Relaxed structures from a DFT study of an O vacancy holding one H in amorphous Ga-Zn oxide (Ga:Zn = 1:1)

They can include metastable forms and reference structures, such as a clean host or a free molecule. Learned potentials proposed many of the starting structures, and made any amorphous part.

A periodic cell (Ga36HO89Zn36, charge +1), relaxed in HSE06:
162
Lattice="12.613 0 0 0 12.613 0 0 0 12.613" pbc="T T T"
O 4.403 5.866 0.012
O 4.55 8.736 0.049
O 10.444 0.647 0.138
O 2.578 10.459 0.092
Zn 6.1 6.941 0.396
O 12.561 7.438 0.554
O 8.659 10.974 0.604
O 6.417 1.134 0.813
Zn 6.779 3.064 0.87
O 6.989 8.635 1.021
O 0.896 3.118 1.15
Zn 9.093 5.242 1.099
O 3.897 0.113 1.18
Zn 4.024 2.069 1.29
O 8.538 3.467 1.32
Zn 8.946 8.627 1.316
Zn 0.161 1.341 1.399
Zn 9.478 1.839 1.403
O 11.148 5.125 1.369
Ga 3.433 9.435 1.431
Ga 4.394 5.256 1.742
Ga 11.996 11.019 1.731
O 0.795 12.207 1.708
Ga 5.647 12.226 1.669
O 5.217 3.561 1.974
Ga 0.546 7.891 2.195
O 5.793 6.36 2.267
O 11.264 2.05 2.395
O 8.794 6.729 2.37
Ga 8.844 11.477 2.376
O 2.812 5.14 2.529
O 2.361 8.308 2.504
O 4.732 10.255 2.529
Zn 2.476 12.426 2.542
Ga 1.916 3.603 2.588
Ga 11.545 3.827 2.607
O 12.455 9.531 2.744
Zn 6.628 9.535 2.817
O 6.911 11.521 2.809
O 10.706 11.66 2.805
O 8.776 0.71 2.87
O 2.822 2.007 2.923
O 8.828 9.637 2.994
Ga 7.204 6.73 3.401
Zn 10.487 6.361 3.462
O 12.457 6.791 3.543
Zn 10.617 0.752 3.726
O 0.472 3.979 3.689
Zn 5.852 3.848 3.785
O 5.087 0.506 3.857
O 10.3 4.377 3.913
Zn 7.18 0.773 3.997
O 2.801 11.292 4.061
Ga 4.605 11.275 4.172
Zn 2.163 7.963 4.448
O 6.973 8.325 4.361
Ga 3.798 1.753 4.542
Ga 12.32 10.138 4.489
Zn 8.524 4.012 4.647
O 6.961 5.332 4.572
O 7.175 2.643 4.656
Ga 0.622 5.534 4.699
Ga 9.015 8.931 4.698
O 9.588 7.184 4.968
O 0.023 11.855 5.023
O 4.421 3.439 5.084
O 10.676 9.791 5.138
O 2.222 6.22 5.223
O 10.45 1.625 5.481
O 0.937 9.086 5.455
O 2.605 1.076 5.656
Zn 10.955 3.52 5.695
O 5.501 10.758 5.678
Zn 1.9 11.93 5.657
O 7.741 12.59 5.762
Zn 3.324 4.871 6.113
O 12.268 4.873 6.124
Zn 6.039 2.743 6.296
Zn 6.593 9.082 6.265
Zn 11.947 0.366 6.396
Zn 6.372 5.788 6.421
O 8.495 9.646 6.39
O 9.312 4.504 6.484
Ga 9.133 0.825 6.552
Ga 9.342 6.373 6.585
Ga 6.199 12.164 6.688
Ga 10.137 10.386 6.774
O 5.276 1.143 6.9
O 7.712 6.943 7.134
O 4.549 5.965 7.329
Ga 0.864 9.434 7.266
O 10.286 12.123 7.28
O 0.299 1.575 7.367
Zn 2.213 1.847 7.353
O 1.716 11.04 7.425
O 2.505 3.768 7.455
O 6.523 4.136 7.497
O 10.81 6.736 7.72
Ga 12.005 5.322 7.859
O 11.525 9.625 7.878
O 8.608 1.79 7.988
O 5.73 8.739 7.958
Zn 8.387 3.73 8.076
O 1.91 8.29 8.234
Zn 4.04 7.673 8.274
O 6.008 11.957 8.522
O 3.062 0.632 8.719
O 11.232 3.914 8.736
Ga 5.106 4.743 8.73
Ga 4.875 0.934 8.758
O 0.823 5.773 8.912
Zn 7.099 7.536 8.896
Ga 10.792 8.169 8.883
Zn 12.344 2.265 8.979
Ga 2.042 4.331 9.099
Ga 2.341 11.613 9.081
O 4.824 2.897 9.193
Zn 5.532 10.23 9.25
Zn 9.186 0.805 9.473
O 9.083 7.976 9.559
O 6.293 5.847 9.709
Ga 1.096 7.457 9.658
Zn 11.672 11.479 9.654
O 11.13 0.868 9.83
H 4.226 8.052 9.869
O 1.244 2.993 10.048
O 8.729 4.211 9.972
O 3.489 5.082 9.963
O 12.11 8.227 10.141
O 3.718 10.771 10.118
O 0.872 11.384 10.151
Ga 10.527 4.247 10.412
O 9.955 11.007 10.381
O 6.815 9.424 10.625
Zn 8.753 9.538 10.744
O 5.051 0.853 10.8
Ga 7.239 4.815 10.892
O 8.216 0.359 11.044
Ga 4.664 2.74 11.001
O 2.139 7.513 11.143
Zn 3.32 9.06 11.1
O 10.952 5.85 11.215
Zn 9.337 6.912 11.294
Ga 11.536 1.458 11.528
O 6.248 3.464 11.632
Ga 2.923 5.895 11.568
Ga 6.578 0.397 11.737
O 11.326 3.23 11.661
Ga 1.434 3.014 11.92
Zn 3.889 11.805 11.904
O 0.664 1.136 12.028
O 1.299 5.009 11.991
Zn 11.707 8.81 12.01
Ga 9.532 11.89 11.959
Zn 1.001 11.602 12.12
O 3.319 2.826 12.22
O 7.827 5.996 12.207
O 9.762 8.529 12.227
Ga 6.18 9.612 12.322
O 5.817 11.404 12.488
Ga 12.253 5.681 12.568
O 11.919 10.643 12.574

A periodic cell (Ga36HO89Zn36, charge +1), relaxed in r2SCAN:
162
Lattice="12.613 0 0 0 12.613 0 0 0 12.613" pbc="T T T"
O 4.435 5.911 0.005
O 2.623 10.585 0.019
O 10.442 0.629 0.21
Zn 6.168 6.917 0.389
O 0.122 7.454 0.556
O 8.721 10.942 0.637
O 6.462 1.131 0.875
Zn 6.811 3.067 0.892
O 7.001 8.635 1.015
O 3.906 0.14 1.192
O 0.914 3.144 1.164
Zn 9.144 5.215 1.157
Zn 4.043 2.088 1.303
Zn 8.986 8.619 1.337
Zn 0.204 1.345 1.445
O 8.559 3.447 1.416
O 11.187 5.132 1.355
Ga 3.458 9.517 1.386
Zn 9.516 1.822 1.53
Ga 12.016 10.963 1.559
Ga 4.402 5.282 1.745
O 0.807 12.174 1.707
Ga 5.645 12.214 1.714
O 5.226 3.571 1.968
O 5.818 6.368 2.25
Ga 0.599 7.91 2.29
O 8.823 6.733 2.391
Ga 8.905 11.445 2.421
O 11.321 2.046 2.457
O 2.825 5.158 2.545
O 2.342 8.561 2.488
O 4.762 10.331 2.509
Zn 2.495 12.421 2.523
Ga 1.94 3.611 2.623
Ga 11.582 3.85 2.625
O 12.281 9.482 2.646
Zn 6.652 9.543 2.816
O 6.97 11.538 2.827
O 10.815 11.55 2.799
O 2.818 1.98 2.933
O 8.93 0.642 2.988
O 8.807 9.609 3.016
Ga 7.214 6.708 3.397
Zn 10.511 6.41 3.513
O 12.466 6.76 3.551
O 0.497 3.981 3.718
Zn 10.852 0.683 3.823
Zn 5.895 3.787 3.769
O 5.064 0.416 3.859
O 10.304 4.412 3.897
Zn 7.238 0.707 3.988
O 2.738 11.193 4.071
Ga 4.582 11.222 4.233
Ga 11.905 10.428 4.262
O 6.965 8.308 4.377
O 6.995 5.281 4.542
Zn 2.448 9.149 4.461
Ga 3.803 1.671 4.551
Zn 8.556 3.962 4.615
O 7.219 2.574 4.652
Ga 0.662 5.56 4.727
Ga 8.909 8.957 4.779
O 12.366 12.17 4.885
O 9.645 7.264 5.029
O 4.491 3.313 5.07
O 10.381 10.095 5.179
O 0.591 9.495 5.268
O 10.411 1.681 5.54
O 2.234 5.957 5.462
O 2.58 0.979 5.632
Zn 1.638 11.953 5.566
Zn 10.95 3.535 5.696
O 5.492 10.705 5.731
O 7.751 12.539 5.763
Zn 3.394 4.603 6.119
O 12.22 4.889 6.115
Zn 2.891 7.584 6.249
Zn 6.106 2.685 6.32
Zn 6.46 8.981 6.253
Zn 6.345 5.742 6.365
Zn 11.813 0.393 6.546
Ga 9.047 0.927 6.548
O 9.3 4.49 6.479
O 8.318 9.601 6.527
Ga 9.349 6.351 6.591
Ga 6.224 12.119 6.705
O 5.274 1.091 6.873
Ga 9.895 10.466 6.902
O 7.689 6.912 7.108
Ga 0.533 9.556 7.098
O 4.564 5.86 7.215
O 0.318 1.511 7.444
Zn 2.228 1.706 7.366
O 1.491 11.112 7.374
O 10.126 12.204 7.424
O 2.592 3.582 7.525
O 6.577 4.107 7.485
O 10.796 6.68 7.779
O 1.532 8.202 7.808
Ga 12.028 5.278 7.869
O 11.319 9.647 7.893
O 8.533 1.784 8.056
Zn 8.422 3.723 8.11
H 4.981 8.094 8.057
O 5.768 8.661 8.115
O 6.073 11.952 8.553
O 3.109 0.546 8.719
Ga 5.125 4.736 8.665
Ga 4.913 0.927 8.757
O 11.257 3.868 8.761
O 0.89 5.694 8.893
Zn 7.24 7.387 8.933
Ga 10.793 8.13 8.915
Zn 12.362 2.219 9.049
Ga 2.33 11.537 8.983
Ga 2.084 4.244 9.109
O 4.939 2.832 9.178
Zn 5.586 10.274 9.341
Zn 9.253 0.579 9.366
Ga 1.146 7.458 9.433
O 9.09 7.933 9.631
O 6.286 5.829 9.727
O 11.167 0.81 9.898
Zn 11.71 11.397 9.866
O 8.768 4.284 9.982
O 3.579 4.892 10.012
O 3.732 10.659 10.003
O 1.255 2.953 10.099
O 12.195 8.217 10.104
O 0.94 11.309 10.152
Ga 10.566 4.254 10.434
O 9.891 11.046 10.371
O 6.842 9.425 10.647
O 2.453 7.525 10.718
Zn 8.787 9.511 10.818
O 5.005 0.831 10.856
Ga 7.248 4.793 10.906
O 8.205 0.406 11.026
Ga 4.643 2.796 10.977
O 11.03 5.871 11.211
Zn 3.136 9.231 11.194
Zn 9.382 6.866 11.368
Ga 3.001 5.91 11.491
Ga 11.512 1.461 11.586
O 11.34 3.239 11.707
O 6.263 3.435 11.652
Ga 6.585 0.448 11.769
Zn 3.934 11.935 11.846
Ga 1.453 3.048 11.953
O 1.372 5.068 11.97
Zn 11.807 8.753 12.001
Ga 9.462 11.946 11.968
O 0.663 1.136 12.069
Zn 1.068 11.739 12.08
O 3.331 2.829 12.24
O 7.853 5.962 12.242
O 9.845 8.507 12.262
Ga 6.173 9.624 12.332
O 11.989 10.653 12.397
O 5.833 11.422 12.502
Ga 12.322 5.715 12.586
O 4.516 8.782 12.611

A periodic cell (Ga36HO89Zn36, charge +1), relaxed in HSE06:
162
Lattice="12.613 0 0 0 12.613 0 0 0 12.613" pbc="T T T"
O 4.431 5.923 0.002
O 2.622 10.6 0.02
O 10.44 0.635 0.209
Zn 6.188 6.9 0.391
O 0.108 7.45 0.566
O 8.724 10.95 0.643
O 6.458 1.131 0.876
Zn 6.809 3.066 0.889
O 6.988 8.635 1.006
O 3.914 0.143 1.2
O 0.926 3.142 1.159
Zn 9.149 5.204 1.161
Zn 4.041 2.092 1.308
Zn 8.968 8.618 1.332
Zn 0.203 1.351 1.439
O 8.556 3.441 1.415
O 11.194 5.121 1.356
Ga 3.457 9.527 1.382
Zn 9.518 1.818 1.544
Ga 12.029 10.965 1.578
Ga 4.401 5.287 1.733
O 0.804 12.184 1.718
Ga 5.647 12.218 1.716
O 5.226 3.582 1.961
O 5.82 6.362 2.246
Ga 0.6 7.913 2.29
O 8.816 6.727 2.391
Ga 8.907 11.442 2.423
O 11.325 2.049 2.463
O 2.831 5.154 2.535
O 2.34 8.566 2.469
O 4.758 10.335 2.509
Zn 2.497 12.422 2.522
Ga 1.938 3.618 2.619
Ga 11.581 3.849 2.63
O 12.294 9.486 2.656
Zn 6.65 9.547 2.809
O 6.963 11.545 2.829
O 10.814 11.541 2.803
O 2.817 1.992 2.933
O 8.936 0.631 2.995
O 8.799 9.611 3.015
Ga 7.209 6.708 3.395
Zn 10.511 6.405 3.517
O 12.468 6.759 3.548
O 0.497 3.989 3.709
Zn 10.86 0.675 3.822
Zn 5.876 3.792 3.771
O 5.056 0.426 3.861
O 10.299 4.406 3.894
Zn 7.248 0.71 3.996
O 2.75 11.198 4.07
Ga 4.587 11.237 4.225
Ga 11.916 10.419 4.272
O 6.962 8.307 4.366
Ga 3.79 1.673 4.549
O 6.984 5.287 4.537
Zn 2.467 9.148 4.452
O 7.206 2.581 4.64
Zn 8.539 3.975 4.617
Ga 0.663 5.562 4.725
Ga 8.907 8.949 4.77
O 12.372 12.158 4.884
O 9.638 7.258 5.026
O 4.48 3.31 5.07
O 10.389 10.07 5.169
O 0.601 9.496 5.272
O 2.234 5.946 5.455
O 2.57 0.982 5.626
O 10.419 1.673 5.551
Zn 1.649 11.94 5.573
Zn 10.938 3.545 5.686
O 5.49 10.73 5.726
O 7.742 12.559 5.779
Zn 3.383 4.595 6.138
O 12.222 4.888 6.112
Zn 2.917 7.567 6.245
Zn 6.454 9.015 6.233
Zn 6.094 2.686 6.307
Zn 6.353 5.728 6.375
Zn 11.815 0.393 6.535
O 9.298 4.491 6.473
O 8.324 9.6 6.506
Ga 9.064 0.908 6.559
Ga 9.354 6.35 6.588
Ga 6.214 12.137 6.709
O 5.266 1.099 6.885
Ga 9.907 10.448 6.885
O 7.698 6.896 7.109
Ga 0.551 9.541 7.095
O 4.568 5.843 7.22
Zn 2.227 1.698 7.369
O 1.518 11.084 7.376
O 10.134 12.18 7.409
O 0.336 1.422 7.507
O 2.562 3.578 7.533
O 6.572 4.092 7.492
O 10.797 6.676 7.775
O 1.526 8.187 7.817
Ga 12.034 5.282 7.861
O 11.324 9.629 7.874
H 4.992 8.109 8.04
O 8.549 1.781 8.051
Zn 8.418 3.719 8.105
O 5.776 8.669 8.101
O 6.066 11.962 8.551
O 3.114 0.54 8.729
Ga 5.125 4.736 8.673
Ga 4.908 0.93 8.761
O 11.268 3.877 8.758
O 0.884 5.693 8.896
Zn 7.242 7.385 8.919
Ga 10.798 8.128 8.905
Ga 2.326 11.538 8.985
Zn 12.363 2.228 9.054
Ga 2.082 4.249 9.117
O 4.925 2.835 9.188
Zn 5.58 10.279 9.334
Zn 9.232 0.618 9.4
Ga 1.139 7.453 9.438
O 9.096 7.939 9.621
O 6.296 5.821 9.724
Zn 11.699 11.445 9.829
O 11.147 0.83 9.909
O 8.775 4.28 9.977
O 3.571 4.914 10.004
O 3.725 10.656 9.998
O 1.251 2.968 10.111
O 12.187 8.206 10.102
O 0.927 11.321 10.142
Ga 10.572 4.259 10.427
O 9.9 11.047 10.389
O 2.437 7.53 10.726
O 6.837 9.442 10.65
Zn 8.786 9.514 10.807
O 5.019 0.831 10.861
Ga 7.26 4.788 10.899
O 8.204 0.398 11.048
Ga 4.659 2.783 10.986
O 11.028 5.864 11.221
Zn 3.131 9.236 11.195
Zn 9.389 6.873 11.355
Ga 2.998 5.917 11.488
Ga 11.508 1.47 11.593
O 6.272 3.438 11.646
O 11.329 3.24 11.698
Ga 6.587 0.44 11.781
Zn 3.943 11.933 11.855
Ga 1.464 3.051 11.956
O 1.376 5.073 11.979
Zn 11.796 8.753 12.003
Ga 9.475 11.942 11.978
O 0.653 1.138 12.068
Zn 1.045 11.73 12.073
O 3.339 2.824 12.234
O 7.865 5.955 12.232
O 9.833 8.508 12.259
Ga 6.164 9.626 12.328
O 11.992 10.645 12.424
O 5.836 11.422 12.51
Ga 12.323 5.714 12.59
O 4.508 8.8 12.606
